Relaxed structures from a DFT study of a free-standing (100) film of 6 cation layers cut from monoclinic (P21/c) ZrO2; with 1 HF taken up on each face per 28 Å² cell

They can include metastable forms, forms that only their symmetry keeps from distorting, and reference structures, such as a clean host or a free molecule. Many lattices were held, and may come from another functional. Learned potentials proposed many of the starting structures, and made any amorphous part.

A film (2 F, 2 H, 24 O and 12 Zr atoms), relaxed in r2SCAN+rVV10:
40
Lattice="5.2336 0 0 0 5.2913 0 0 0 29.6" pbc="T T F"
F 3.604 0.425 6.978
H 0.103 0.849 6.982
O 0.778 1.309 7.513
O 1.436 3.98 7.566
Zr 2.33 0.223 8.464
Zr 0.246 2.972 8.726
O 3.921 4.215 9.413
O 3.861 1.58 9.486
O 1.349 1.691 9.96
O 1.248 4.325 10.085
Zr 4.979 0.354 10.862
Zr 2.831 2.971 10.87
O 4.418 2.158 11.895
O 3.448 4.779 11.892
O 0.823 0.306 12.639
O 1.799 2.928 12.649
Zr 0.217 2.105 13.677
Zr 2.387 4.751 13.664
O 3.872 0.753 14.528
O 3.962 3.396 14.541
O 1.346 0.875 15.072
O 1.257 3.523 15.059
Zr 2.832 2.168 15.936
Zr 5.001 4.814 15.923
O 4.396 1.319 16.962
O 3.42 3.988 16.951
O 1.77 2.137 17.708
O 0.802 4.758 17.704
Zr 0.241 1.268 18.738
Zr 2.389 3.943 18.731
O 3.971 2.588 19.515
O 3.871 5.222 19.641
O 1.359 0.04 20.115
O 1.3 2.697 20.187
Zr 4.975 3.94 20.875
Zr 2.891 1.397 21.136
O 3.787 2.93 22.035
O 4.442 0.311 22.089
H 5.117 0.771 22.618
F 1.616 1.198 22.622

A film (2 F, 2 H, 24 O and 12 Zr atoms), relaxed in r2SCAN+rVV10:
40
Lattice="5.2336 0 0 0 5.2913 0 0 0 29.7" pbc="T T F"
H 2.409 2.336 6.996
F 4.195 2.78 7.07
O 1.75 1.861 7.529
O 1.24 4.48 7.609
Zr 0.261 3.052 8.517
Zr 2.337 0.297 8.808
O 3.907 4.283 9.479
O 3.891 1.613 9.573
O 1.276 1.678 10.027
O 1.255 4.327 10.157
Zr 2.834 2.984 10.932
Zr 4.987 0.371 10.954
O 4.375 2.139 12.005
O 3.44 4.77 11.963
O 0.827 0.311 12.722
O 1.778 2.937 12.707
Zr 2.387 4.745 13.744
Zr 0.216 2.105 13.757
O 3.871 0.746 14.612
O 3.959 3.392 14.623
O 1.257 3.52 15.136
O 1.344 0.871 15.153
Zr 2.831 2.161 16.018
Zr 5 4.81 16.004
O 4.394 1.314 17.044
O 3.421 3.982 17.034
O 1.769 2.133 17.789
O 0.803 4.754 17.785
Zr 0.241 1.263 18.82
Zr 2.389 3.938 18.812
O 3.971 2.583 19.598
O 3.871 5.217 19.723
O 1.359 0.036 20.197
O 1.3 2.692 20.269
Zr 4.975 3.936 20.957
Zr 2.891 1.393 21.218
O 3.787 2.925 22.117
O 4.442 0.306 22.171
H 5.117 0.766 22.7
F 1.616 1.194 22.704

A film (2 F, 2 H, 24 O and 12 Zr atoms), relaxed in r2SCAN+rVV10:
40
Lattice="5.2336 0 0 0 5.2913 0 0 0 29.8" pbc="T T F"
H 2.421 2.357 7.014
F 4.203 2.802 7.083
O 1.761 1.882 7.546
O 1.243 4.502 7.624
Zr 0.269 3.07 8.531
Zr 2.345 0.314 8.823
O 3.914 4.3 9.495
O 3.9 1.63 9.588
O 1.284 1.692 10.042
O 1.264 4.341 10.172
Zr 2.843 2.998 10.948
Zr 4.995 0.385 10.969
O 4.379 2.148 12.025
O 3.452 4.78 11.981
O 0.84 0.325 12.733
O 1.785 2.951 12.725
Zr 0.227 2.114 13.774
Zr 2.396 4.754 13.762
O 3.886 0.75 14.641
O 3.971 3.403 14.637
O 1.354 0.877 15.163
O 1.27 3.53 15.159
Zr 2.844 2.166 16.026
Zr 5.013 4.817 16.038
O 4.401 1.326 17.076
O 3.459 3.952 17.069
O 1.761 2.129 17.774
O 0.835 4.786 17.819
Zr 2.379 3.888 18.832
Zr 0.227 1.275 18.853
O 3.881 5.224 19.631
O 3.901 2.581 19.757
O 1.284 2.641 20.214
O 1.297 5.262 20.305
Zr 4.962 3.958 20.978
Zr 2.886 1.2 21.269
O 3.859 5.058 22.178
O 4.378 2.387 22.253
F 1.584 1.457 22.717
H 5.037 1.913 22.786
